Relaxed structures from a DFT study of one H2O molecule in amorphous La2O3

They can include metastable forms, forms that only their symmetry keeps from distorting, and reference structures, such as a clean host or a free molecule. Many lattices were held, and may come from another functional. Learned potentials proposed many of the starting structures, and made any amorphous part.

A cell of the film (42 La and 63 O atoms), relaxed in r2SCAN+rVV10:
105
Lattice="12.0258 0.2305 0.2286 0.2256 12.416 -0.3189 0.2432 -0.3298 12.134" pbc="T T T"
O 0.159 3.014 0.095
O 5.518 1.622 0.21
O 4.469 8.767 0.378
La 6.44 10.205 0.359
O 9.931 1.159 0.53
O 1.683 6.528 0.518
La 2.128 8.893 0.521
O 9.576 5.418 0.735
O 6.656 5.939 0.737
O 7.787 3.269 0.753
La 10.482 9.981 0.778
La 3.692 0.402 1.136
La 0.103 0.635 1.082
O 8.374 9.17 1.333
La 7.641 1.147 1.418
La 11.431 6.479 1.626
La 2.09 3.739 1.665
La 5.017 7.006 1.938
O 2.367 11.256 1.952
O 5.628 11.718 2.068
O 11.244 11.615 2.307
O 11.732 8.673 2.525
La 8.066 4.834 2.607
O 3.517 5.348 2.781
O 2.796 8.453 2.811
O 3.372 2.077 2.912
O 0.688 4.96 3.008
O 0.188 1.828 3.118
O 6.01 8.736 3.207
O 8.224 12.447 3.342
La 0.745 10.218 3.414
La 4.232 10.18 3.521
La 8.046 9.981 3.642
O 9.924 6.116 3.682
O 6.246 5.928 3.828
O 6.449 2.895 3.867
O 9.261 3.055 3.933
La 1.858 6.719 3.956
La 10.214 0.74 4.246
La 5.647 0.739 4.329
La 4.677 4.271 4.52
La 11.157 4.205 4.682
La 1.894 1.328 4.775
O 3.828 12.138 4.904
O 10.087 10.497 5.031
O 0.45 12.047 4.953
O 6.431 10.933 5.053
La 10.458 7.855 5.327
O 0.814 8.762 5.374
O 8.186 8.42 5.545
La 6.075 7.593 5.552
O 4.126 9.052 5.645
O 3.152 6.082 5.787
La 7.887 3.045 5.904
O 3.373 2.905 5.961
O 11.946 6.027 6.028
O 0.427 2.746 6.131
O 9.401 1.2 6.413
La 8.206 11.814 6.508
O 6.354 1.197 6.606
O 6.059 4.382 6.737
La 11.666 10.851 6.865
La 4.799 11.111 6.885
O 9.663 4.147 6.986
La 1.789 4.492 6.966
La 2.451 8.181 7.103
O 10.476 8.057 7.763
La 4.688 2.473 7.894
O 6.307 7.568 7.95
La 10.917 2.044 8.055
O 9.749 11.128 8.103
O 0.994 9.717 8.241
O 6.821 10.915 8.226
La 10.75 5.677 8.289
O 3.734 9.719 8.357
O 1.164 6.304 8.565
La 6.686 5.403 8.744
La 8.439 8.933 8.674
O 3.958 0.416 8.897
O 2.841 3.677 8.855
O 0.34 0.306 9.203
O 11.651 3.728 9.541
O 8.826 6.174 9.553
O 6.176 3.087 9.663
La 2.308 11.118 9.699
O 9.464 1.602 9.858
La 4.957 8.415 9.933
La 12.017 8.442 9.931
O 4.924 5.983 10.158
La 6.054 0.096 10.279
La 1.64 2.22 10.277
La 10.238 11.91 10.28
O 2.565 8.083 10.397
La 2.679 5.597 10.484
O 9.941 9.484 10.464
O 7.18 8.462 10.692
O 4.949 10.987 11.063
O 0.555 10.243 11.311
O 8.014 11.675 11.452
La 10.15 3.073 11.614
O 2.184 0.416 11.732
O 3.389 3.545 11.754
La 5.815 3.581 11.826
La 8.684 6.909 11.78
O 11.132 7.525 11.944

A cell of the film with one added H2O (2 H, 42 La and 64 O atoms), relaxed in r2SCAN+rVV10:
108
Lattice="12.0258 0.2305 0.2286 0.2256 12.416 -0.3189 0.2432 -0.3298 12.134" pbc="T T T"
O 0.197 3.025 0.128
O 5.545 1.606 0.2
O 4.466 8.754 0.381
La 6.436 10.184 0.372
O 9.98 1.13 0.542
O 1.675 6.539 0.491
La 2.161 8.918 0.497
O 7.817 3.258 0.735
O 9.585 5.413 0.713
O 6.658 5.921 0.725
La 10.454 9.982 0.809
La 3.707 0.415 1.121
La 0.139 0.605 1.13
O 8.364 9.139 1.321
La 7.677 1.129 1.401
La 2.128 3.774 1.65
La 11.433 6.447 1.638
La 5.025 6.989 1.929
O 2.348 11.248 1.898
O 5.642 11.718 2.043
O 11.26 11.575 2.342
La 8.047 4.798 2.605
O 3.516 5.374 2.797
O 2.716 8.472 2.808
O 11.56 8.575 2.768
O 3.351 2.103 2.886
O 0.696 4.936 3.02
O 0.159 1.771 3.178
O 5.995 8.743 3.174
O 8.224 12.457 3.304
La 0.769 10.169 3.423
La 4.227 10.183 3.474
La 8.02 9.995 3.635
O 9.903 6.007 3.653
O 6.449 2.95 3.83
O 6.236 5.951 3.82
O 9.256 3.005 3.937
La 1.844 6.713 3.978
La 10.203 0.667 4.307
La 5.679 0.759 4.285
La 4.683 4.299 4.54
La 11.165 4.133 4.66
O 3.879 12.167 4.716
La 1.927 1.35 4.778
O 0.48 11.926 5.012
O 9.96 10.594 5.069
O 6.42 10.94 5.056
La 10.437 7.78 5.162
O 8.193 8.35 5.416
O 0.802 8.714 5.379
La 6.056 7.635 5.537
O 4.085 9.101 5.623
O 3.137 6.099 5.815
La 7.883 3.06 5.891
O 3.365 2.927 5.963
O 11.905 5.999 5.999
O 0.414 2.721 6.148
H 1.507 11.976 6.158
O 9.353 1.227 6.438
La 8.134 11.834 6.54
O 6.309 1.231 6.579
O 6.063 4.419 6.723
La 11.534 10.614 6.9
La 4.665 11.22 6.85
O 9.634 4.153 7.023
La 1.775 4.482 6.972
O 2.131 12.153 6.951
La 2.452 8.198 7.117
O 10.5 8.159 7.678
La 4.711 2.525 7.921
O 6.346 7.593 7.921
H 1.286 0.101 8.016
La 10.858 2.094 8.07
O 9.676 11.132 8.147
La 10.765 5.739 8.235
O 6.742 10.889 8.208
O 0.947 9.681 8.322
O 3.74 9.739 8.346
O 1.17 6.315 8.553
La 6.739 5.435 8.714
La 8.459 8.929 8.683
O 2.836 3.697 8.862
O 4.086 0.506 9.003
O 0.382 0.378 9.23
O 11.632 3.765 9.544
O 8.878 6.3 9.51
O 6.249 3.16 9.628
La 2.332 11.067 9.727
O 9.474 1.593 9.896
La 4.994 8.441 9.889
La 12.04 8.405 9.996
O 4.955 6.014 10.103
La 6.071 0.046 10.267
La 1.664 2.234 10.305
La 10.261 11.896 10.302
O 2.597 8.106 10.373
La 2.728 5.613 10.47
O 9.976 9.471 10.481
O 7.194 8.464 10.695
O 4.934 10.952 11.067
O 0.585 10.206 11.354
O 8.068 11.629 11.48
La 10.192 3.064 11.63
O 2.189 0.405 11.73
O 3.438 3.573 11.744
La 5.869 3.563 11.802
La 8.695 6.912 11.786
O 11.133 7.557 12.035

A cell of the film (42 La and 63 O atoms), relaxed in r2SCAN+rVV10:
105
Lattice="12.3345 0.0095 0.8775 -0.0024 11.913 -0.1963 0.8781 -0.1907 12.3965" pbc="T T T"
La 4.85 8.039 0.393
O 5.198 3.694 0.493
O 8.097 3.649 0.661
O 11.054 3.024 0.91
O 1.15 6.621 0.943
La 11.465 10.154 0.892
La 0.906 1.707 1.098
La 3.158 4.822 1.182
O 5.753 0.481 1.49
O 9.419 6.211 1.591
O 3.585 9.614 1.608
La 6.689 4.963 1.93
O 2.854 0.794 2.038
O 0.369 9.922 2.007
La 9.283 2.286 2.243
O 9.546 9.457 2.182
La 7.362 10.858 2.176
O 3.986 6.797 2.363
La 11.718 5.11 2.465
La 1.89 8.214 2.511
O 6.818 8.508 2.627
O 1.114 3.873 2.873
La 4.779 1.646 3.225
O 4.507 4.077 3.356
O 9.038 0.296 3.482
O 7.166 2.913 3.627
La 8.899 7.598 3.575
O 12.278 0.825 3.841
La 1.865 11.371 3.778
O 10.408 3.504 3.924
La 10.779 10.866 4.149
O 7.106 6.019 4.214
O 6.29 -0.027 4.301
O 10.865 6.377 4.274
La 5.276 7.829 4.279
La 2.599 4.985 4.571
O 1.487 7.084 4.568
O 3.407 9.483 4.813
O 3.548 0.738 5.071
O 9.592 9.133 5.153
La 6.014 4.245 5.284
La 7.995 1.183 5.445
La 12.086 2.597 5.4
La 9.351 4.805 5.563
O 0.825 0.822 5.736
O 4.192 6.332 5.822
O 12.51 9.958 5.835
La 4.992 10.998 5.884
O 1.262 3.702 5.95
La 11.431 7.799 6.162
O 6.247 9.041 6.191
O 4.113 3.524 6.272
O 9.908 0.032 6.365
La 2.264 8.269 6.53
O 7.805 3.28 6.625
O 9.356 6.727 6.77
La 2.475 1.951 6.884
La 8.388 9.947 6.956
O 10.731 3.742 7.101
O 6.929 0.074 7.282
La 11.791 11.298 7.765
O 1.067 9.84 7.94
La 4.18 5.229 8.028
O 12.579 6.96 8.063
O 4.226 10.811 8.149
O 10.411 9.339 8.231
O 2.21 4.114 8.591
O 3.249 7.368 8.601
La 9.256 2.66 8.713
La 12.451 4.725 8.739
O 6.174 6.299 8.948
La 8.531 6.836 8.87
La 5.308 8.682 8.926
O 1.367 0.984 8.958
O 7.61 9.082 9.07
La 5.706 0.94 9.251
O 4.735 3.261 9.468
O 10.149 0.443 9.631
La 2.361 10.851 9.658
O 8.772 4.696 9.814
La 11.908 8.24 9.999
O 7.363 2.365 10.058
O 11.18 3.218 10.165
La 2.678 2.664 10.329
La 8.809 10.603 10.521
La 6.464 4.61 10.712
O 9.97 7.037 10.686
O 1.265 8.893 10.818
O 6.678 11.732 10.752
O 3.831 0.626 10.883
La 2.352 6.822 10.933
O 12.612 5.983 11.013
O 4.493 9.137 11.016
La 11.579 1.239 11.368
O 10.682 9.62 11.58
La 10.421 4.86 11.687
O 4.526 5.926 11.65
O 0.919 0.04 11.794
La 7.604 1.669 12.259
O 2.439 3.518 12.396
O 7.509 6.215 12.45
O 7.61 9.475 12.404
La 4.899 11.138 12.42
O 9.623 0.499 12.74
La 9.293 7.911 12.726

A cell of the film (42 La and 63 O atoms), relaxed in r2SCAN+rVV10:
105
Lattice="12.0171 0.1609 -0.1088 0.163 12.4948 -0.0899 -0.1072 -0.0915 12.3697" pbc="T T T"
O 11.37 2.494 0.007
O 3.126 10.249 0.169
O 12.025 11.833 0.246
O 5.25 2.861 0.325
O 5.918 12.352 0.331
O 9.002 12.455 0.326
O 2.58 0.732 0.424
O 9.822 9.057 0.65
La 3.457 7.795 0.712
O 6.451 8.774 0.716
O 8.148 2.965 0.993
La 11.579 7.217 1.03
O 8.13 6.117 1.137
O 11.081 4.859 1.603
O 4.424 5.469 1.651
La 10.509 10.838 1.845
La 1.848 11.599 1.877
La 4.168 1.622 1.958
La 6.62 4.449 1.97
La 5.445 10.59 2.004
La 11.91 2.548 2.223
O 1.665 6.806 2.326
La 8.249 8.178 2.294
O 0.586 9.562 2.267
La 8.082 1.033 2.438
O 7.881 10.734 2.403
O 3.901 8.794 2.805
O 2.328 2.732 2.942
O 6.152 2.348 3.116
La 2.731 5.06 3.235
O 10.352 7.372 3.17
O 3.857 12.18 3.163
O 9.959 2.211 3.424
O 0.32 0.368 3.635
La 10.089 4.965 3.713
La 1.807 8.532 3.936
O 7.74 4.766 4.194
O 10.209 10.541 4.198
O 5.72 10.379 4.256
O 0.341 4.126 4.518
O 7.597 8.119 4.58
O 8.014 0.501 4.674
La 5.055 8.238 4.872
O 3.356 6.472 4.974
La 7.888 10.688 4.97
La 10.454 0.325 5.225
La 1.527 2.092 5.251
La 10.421 8.412 5.295
La 6.948 2.653 5.364
La 4.379 11.748 5.566
O 10.223 6.059 5.808
O 0.59 7.741 5.823
O 3.257 9.572 5.789
La 7.766 6.205 6.209
La 0.616 5.462 6.495
O 5.458 1.205 6.563
O 11.691 1.758 6.622
O 2.615 3.729 6.582
O 2.573 0.608 6.727
O 6.171 4.457 6.728
O 9.27 11.731 6.819
O 6.343 10.857 6.942
O 5.713 7.407 7.053
O 0.089 10.591 7.09
La 4.094 5.59 7.226
O 8.323 2.351 7.313
O 8.919 8.485 7.304
La 1.733 8.959 7.643
La 7.292 0.261 8.056
La 3.934 2.115 8.108
O 2.133 6.62 8.141
La 10.397 3.098 8.246
La 0.912 -0.038 8.375
O 11.592 5.162 8.44
O 8.534 5.402 8.366
La 6.606 9.129 8.409
La 10.223 10.374 8.376
La 6.992 3.815 8.955
O 4.535 4.217 9.099
La 9.879 7.033 9.169
O 11.856 8.511 9.177
O 5.924 1.592 9.539
O 11.804 1.818 9.548
O 2.329 10.471 9.475
O 2.722 0.951 9.758
O 11.623 11.523 9.778
O 8.648 11.671 9.809
La 1.006 6.057 10.17
O 8.097 8.435 10.168
O 5.871 10.483 10.162
O 8.921 2.585 10.287
La 3.986 11.623 10.916
La 10.284 0.563 11.136
O 6.816 4.631 11.187
O 10.714 6.134 11.218
La 0.82 9.829 11.175
La 1.36 2.113 11.33
O 1.994 4.287 11.289
O 4.603 6.817 11.295
La 4.313 4.534 11.422
La 6.876 6.954 11.578
La 6.843 1.627 11.666
La 7.695 10.489 11.682
O 1.262 7.611 11.934
La 9.558 4.201 12.106

A cell of the film (42 La and 63 O atoms), relaxed in r2SCAN+rVV10:
105
Lattice="11.7568 0.4439 0.1356 0.4534 12.6682 -0.6394 0.1396 -0.6344 12.3308" pbc="T T T"
O 11.143 9.859 0.003
O 0.843 6.25 0.105
O 3.992 6.512 0.116
O 5.494 10.498 0.129
La 4.248 1.988 0.217
La 11.189 2.095 0.567
O 6.983 7.043 0.617
O 9.003 3.034 0.786
O 2.265 9.46 0.83
O 6.394 1.022 0.957
La 8.711 5.428 1.195
O 8.147 11.17 1.243
O 9.828 7.42 1.353
La 2.162 4.778 1.531
La 10.399 11.671 1.528
O 3.656 12.459 1.469
La 8.091 8.895 1.865
La 5.999 12.078 1.923
La 11.927 8.401 2.045
O 0.52 3.159 2.144
O 3.418 2.746 2.22
La 5.306 6.476 2.188
O 11.421 0.798 2.725
O 6.491 4.343 2.664
La 7.866 2.363 2.752
O 10.209 9.695 2.94
La 3.026 10.226 2.882
O 0.869 6.112 3.084
La 1.768 1.392 3.231
O 3.635 5.388 3.436
O 4.286 8.306 3.432
O 9.23 4.456 3.451
O 7.155 7.374 3.598
O 8.815 0.43 3.862
O 1.389 9.015 3.997
O 7.656 10.132 3.966
O 6.121 1.348 4.095
La 4.769 3.434 4.093
O 5.012 11.232 4.121
La 11.354 4.913 4.317
O 1.922 11.981 4.322
La 2.444 7.027 4.779
La 7.638 12.291 4.847
La 5.886 8.883 5.012
La 10.74 0.705 5.073
La 9.569 9.227 5.076
O 3.039 2.187 5.165
La 8.02 5.662 5.155
O 10.122 6.945 5.473
O 11.569 2.819 5.555
O 10.683 11.19 5.735
O 6.013 4.389 5.949
O 1.224 5.281 5.895
La 1.134 10.415 6.126
La 3.416 0.096 6.183
O 4.202 7.628 6.37
O 7.084 7.394 6.563
O 8.888 1.022 6.718
O 7.954 10.529 6.821
La 1.948 3.367 6.977
O 1.344 8.311 6.98
O 8.807 4.177 7.064
O 5.605 0.508 7.206
La 6.975 2.596 7.317
O 3.454 11.118 7.318
O 1.496 1.199 7.628
La 5.412 6.017 7.641
La 11.635 6.861 7.691
La 10.56 2.593 7.923
La 9.556 11.947 7.869
La 3.414 8.797 8.269
O 11.622 4.514 8.406
O 11.961 11.939 8.355
La 7.956 8.592 8.486
La 5.712 11.711 8.454
O 6.141 4.029 8.837
O 9.607 6.989 8.872
O 2.726 4.119 9.021
O 5.766 9.518 9.193
O 8.656 2.363 9.258
La 8.484 4.968 9.329
O 6.844 6.635 9.417
O 9.671 10.151 9.382
O 7.683 12.389 9.472
O 4.05 6.949 9.648
La 1.585 0.223 9.686
O 0.53 6.636 9.827
O 2.257 9.372 10.188
La 0.745 4.048 10.485
La 11.745 10.652 10.45
O 11.776 2.257 10.613
La 4.456 4.341 10.56
O 3.783 -0.252 10.814
La 10.267 7.352 11.234
O 8.132 8.539 11.218
O 1.404 11.977 11.236
La 7.838 1.661 11.314
O 9.782 4.984 11.296
La 2.296 7.214 11.345
La 5.92 7.702 11.259
La 8.033 10.834 11.301
O 5.874 2.761 11.559
O 2.814 3.038 11.743
O 10.17 12.133 11.739
La 3.405 10.683 11.77

A cell of the film with one added H2O (2 H, 42 La and 64 O atoms), relaxed in r2SCAN+rVV10:
108
Lattice="11.7568 0.4439 0.1356 0.4534 12.6682 -0.6394 0.1396 -0.6344 12.3308" pbc="T T T"
La 3.156 11.33 -0.51
O 11.115 9.871 -0.063
La 4.279 2.129 0.034
O 0.819 6.252 0.116
O 5.436 10.552 0.076
O 3.954 6.642 0.163
La 11.182 2.122 0.568
O 6.949 7.111 0.638
O 6.337 1.048 0.815
O 9.003 3.037 0.776
O 2.173 9.45 0.891
La 8.642 5.437 1.176
O 8.092 11.202 1.276
O 9.793 7.41 1.353
La 10.399 11.679 1.493
La 2.127 4.782 1.55
O 3.559 12.364 1.565
La 5.927 12.177 1.828
La 8.084 8.913 1.901
La 11.918 8.391 2.037
O 3.452 2.685 2.124
O 0.527 3.146 2.169
La 5.285 6.48 2.195
O 11.44 0.789 2.716
La 7.911 2.393 2.775
O 6.549 4.396 2.791
O 10.23 9.722 2.898
La 3.039 10.201 2.911
O 0.82 6.095 3.113
La 1.782 1.375 3.232
O 3.603 5.359 3.417
O 9.27 4.352 3.5
O 4.28 8.277 3.471
O 7.123 7.327 3.604
O 8.849 0.455 3.821
La 4.757 3.413 4.047
O 1.368 8.994 4.008
O 7.753 9.972 4.028
O 5.16 11.193 4.026
O 6.136 1.347 4.069
La 11.365 4.894 4.378
O 1.961 11.99 4.402
La 7.694 12.178 4.712
La 2.43 7.008 4.794
La 5.912 8.836 5.043
La 10.761 0.667 5.078
O 3.037 2.173 5.148
La 7.958 5.614 5.105
La 9.687 9.175 5.082
O 10.128 6.833 5.46
O 10.702 11.223 5.654
O 11.677 2.72 5.782
O 1.268 5.255 5.911
O 5.961 4.335 5.95
La 3.565 0.079 6.145
La 1.159 10.377 6.112
O 4.175 7.593 6.391
O 7.023 7.279 6.585
O 8.907 1.048 6.672
O 8.138 10.337 6.749
La 2.007 3.363 7.038
O 1.296 8.272 6.984
O 5.812 0.318 7.094
O 8.779 4.137 7.067
La 6.969 2.509 7.221
O 3.411 11.032 7.209
La 5.322 5.952 7.626
La 11.624 6.821 7.709
La 9.495 11.924 7.792
La 10.424 2.657 7.93
O 2.74 1.338 8.053
O 11.938 12.068 8.238
La 3.436 8.822 8.28
O 11.697 4.48 8.391
La 7.91 8.571 8.471
La 5.621 11.846 8.502
O 6.06 3.916 8.821
O 9.546 6.94 8.871
H 3.983 1.781 8.987
O 2.764 4.391 9.001
O 5.753 9.585 9.109
O 8.54 2.349 9.235
H 5.361 2.653 9.253
O 9.657 10.161 9.349
La 8.361 4.957 9.356
O 6.723 6.568 9.442
O 7.658 12.375 9.455
O 4.802 1.853 9.593
La 1.575 0.179 9.693
O 4.013 7.049 9.738
O 0.461 6.623 9.842
O 2.182 9.417 10.16
La 11.681 10.677 10.406
La 0.807 4.09 10.465
O 11.844 2.279 10.574
La 4.471 4.53 10.637
O 3.657 -0.342 10.911
La 10.203 7.343 11.226
O 8.094 8.562 11.15
O 1.335 12 11.239
La 7.787 1.702 11.328
O 9.657 4.975 11.299
La 2.22 7.27 11.343
La 5.879 7.771 11.287
La 8.015 10.862 11.278
O 2.823 3.196 11.723
O 10.138 12.146 11.724
O 6.03 3.104 11.81

A cell of the film (42 La and 63 O atoms), relaxed in r2SCAN+rVV10:
105
Lattice="12.4216 0.4207 0.1847 0.4246 12.3127 0.2423 0.1844 0.2393 12.1427" pbc="T T T"
La 10.774 6.167 0.323
O 8.468 6.269 0.335
O 0.646 5.266 0.384
La 5.234 2.474 0.692
O 3.27 7.609 0.823
La 11.625 10.378 1.036
La 2.482 11.751 0.956
La 1.567 3.122 1.082
O 5.956 6.876 1.394
O 3.211 1.399 1.519
O 10.293 12.468 1.749
O 3.278 4.699 1.855
O 6.363 0.967 2.037
O 11.631 2.874 2.13
La 1.624 6.641 2.174
La 4.8 8.681 2.323
O 0.614 11.324 2.315
O 6.512 4.146 2.385
O 7.451 9.21 2.363
O 10.255 6.117 2.584
La 7.825 6.087 2.724
O 12.519 8.84 2.683
La 8.381 11.487 2.745
O 3.456 10.704 2.914
La 11.089 0.844 3.433
La 4.615 4.959 3.65
La 4.81 12.505 3.655
O 3.003 7.704 3.796
La 7.194 2.442 3.917
O 4.828 2.624 4.075
La 11.038 4.444 4.1
O 0.418 5.578 4.07
La 1.461 9.868 4.117
O 5.856 7.158 4.215
La 10.951 7.915 4.19
O 9.767 10.012 4.163
O 8.854 0.672 4.423
O 6.745 11.342 4.423
O 8.636 4.167 4.698
O 8.817 7.146 4.858
La 7.405 8.995 4.878
O 11.152 2.422 5.193
O 12.59 12 5.513
O 1.807 2.811 5.641
La 4.159 7.694 5.842
O 12.116 9.068 5.848
O 3.861 4.991 5.919
O 4.47 12.48 5.903
La 1.344 4.952 6.2
O 2.582 9.466 6.215
O 6.734 2.094 6.319
La 4.082 2.401 6.275
La 10.483 10.849 6.29
La 0.43 1.176 6.447
La 9.282 2.314 6.627
O 10.913 5.135 6.606
O 5.582 9.432 6.551
La 8.463 5.75 6.68
La 7.067 11.999 6.683
O 8.433 9.801 6.938
O 6.216 6.576 7.379
O 2.38 6.644 7.572
La 0.98 8.539 7.597
La 3.891 10.974 7.686
O 9.218 12.527 7.671
O 1.956 0.556 8.1
O 11.148 2.112 8.197
O 8.464 3.922 8.374
La 4.472 5.543 8.356
O 4.399 3.274 8.464
O 1.048 4.01 8.535
La 6.877 8.607 8.546
O 5.786 12.604 8.543
O 11.469 10.374 8.643
O 8.936 6.928 8.767
La 11.132 4.411 8.86
O 2.16 9.824 9.028
La 6.52 2.386 9.127
O 5.127 9.858 9.395
La 10.347 8.545 9.667
La 2.878 1.972 9.902
La 1.016 11.6 9.938
La 9.655 11.906 9.854
O 11.843 6.822 9.961
La 1.582 5.58 10.2
O 3.562 6.818 10.208
O 8.206 9.976 10.22
O 7.612 0.843 10.441
La 8.091 5.391 10.478
O 6.534 7.21 10.599
La 5.963 11.669 10.761
O 3.424 11.859 10.845
O 4.954 1.613 10.924
O 6.211 4.192 10.932
La 3.489 9.165 10.956
O 10.386 4.284 11.187
O 2.924 3.926 11.278
O 11.442 12.345 11.292
O 0.933 1.549 11.607
O 1.361 10.245 11.852
La 4.826 6.019 12.044
O 10.478 8.837 11.987
La 11.021 2.142 12.177
La 7.644 8.65 12.23
O 5.413 9.997 12.37

A cell of the film with one added H2O (2 H, 42 La and 64 O atoms), relaxed in r2SCAN+rVV10:
108
Lattice="12.4216 0.4207 0.1847 0.4246 12.3127 0.2423 0.1844 0.2393 12.1427" pbc="T T T"
La 10.739 6.098 0.324
O 8.429 6.26 0.301
O 5.243 9.809 0.263
O 0.626 5.248 0.397
La 5.35 2.496 0.712
O 3.267 7.635 0.847
La 11.66 10.35 1.038
La 2.523 11.741 0.979
La 1.596 3.112 1.069
O 5.938 6.878 1.41
O 3.283 1.408 1.476
O 3.269 4.71 1.833
O 10.335 12.392 1.761
O 6.355 0.951 2.043
O 11.669 2.835 2.16
La 1.613 6.632 2.182
O 0.644 11.323 2.329
O 6.489 4.157 2.365
La 4.803 8.678 2.354
O 7.46 9.175 2.396
O 10.239 6.091 2.588
La 7.815 6.09 2.72
O 12.546 8.845 2.708
La 8.395 11.473 2.756
O 3.466 10.692 2.944
La 11.104 0.81 3.458
La 4.599 4.978 3.649
La 4.829 12.503 3.641
O 3.024 7.66 3.814
La 7.197 2.464 3.915
O 4.829 2.627 4.047
La 11.048 4.424 4.102
O 0.39 5.59 4.08
La 1.479 9.851 4.134
La 10.955 7.902 4.184
O 9.785 10.013 4.162
O 5.866 7.115 4.251
O 8.821 0.68 4.382
O 6.739 11.312 4.409
O 8.63 4.179 4.678
O 8.826 7.153 4.869
La 7.391 8.983 4.885
O 11.135 2.396 5.203
O 12.603 11.983 5.54
O 1.743 2.806 5.619
O 3.815 4.993 5.888
La 4.159 7.63 5.893
O 12.125 9.041 5.857
O 4.511 12.477 5.902
La 4.014 2.415 6.222
La 1.32 4.957 6.232
O 2.595 9.443 6.232
O 6.741 2.123 6.334
La 10.489 10.814 6.29
La 0.406 1.171 6.481
La 9.278 2.324 6.621
O 10.88 5.098 6.62
O 5.572 9.404 6.562
La 8.453 5.754 6.67
La 7.076 12.016 6.654
O 8.417 9.826 6.922
O 6.21 6.56 7.443
O 2.331 6.623 7.635
La 0.991 8.554 7.611
O 9.241 12.523 7.621
La 3.912 10.971 7.676
O 1.989 0.569 8.095
O 11.112 2.064 8.23
O 4.34 3.201 8.388
O 8.471 3.936 8.366
O 0.989 3.997 8.531
La 4.515 5.492 8.494
La 6.883 8.645 8.542
O 11.448 10.34 8.642
O 5.854 12.588 8.555
O 8.909 6.959 8.759
La 11.076 4.383 8.888
La 6.501 2.432 9.026
O 2.182 9.848 9.043
O 5.148 9.904 9.406
La 10.341 8.526 9.711
La 9.728 11.916 9.79
La 2.923 1.976 9.916
O 11.758 6.72 10.01
La 1.076 11.632 9.972
La 1.546 5.581 10.176
O 8.264 10.006 10.229
O 3.526 6.846 10.253
O 7.7 0.892 10.419
O 5.888 4.522 10.404
La 7.949 5.478 10.409
O 6.521 7.361 10.626
La 6.002 11.704 10.768
O 5.065 1.695 10.902
O 3.487 11.9 10.862
La 3.53 9.183 10.964
O 2.88 3.944 11.242
O 10.318 4.174 11.225
H 8.014 2.023 11.274
O 11.471 12.303 11.292
O 0.964 1.502 11.614
H 8.949 3.411 11.611
O 8.086 2.92 11.836
O 1.415 10.261 11.866
O 10.516 8.792 12.021
La 4.765 6.045 12.072
La 11.064 2.06 12.235
La 7.647 8.678 12.246
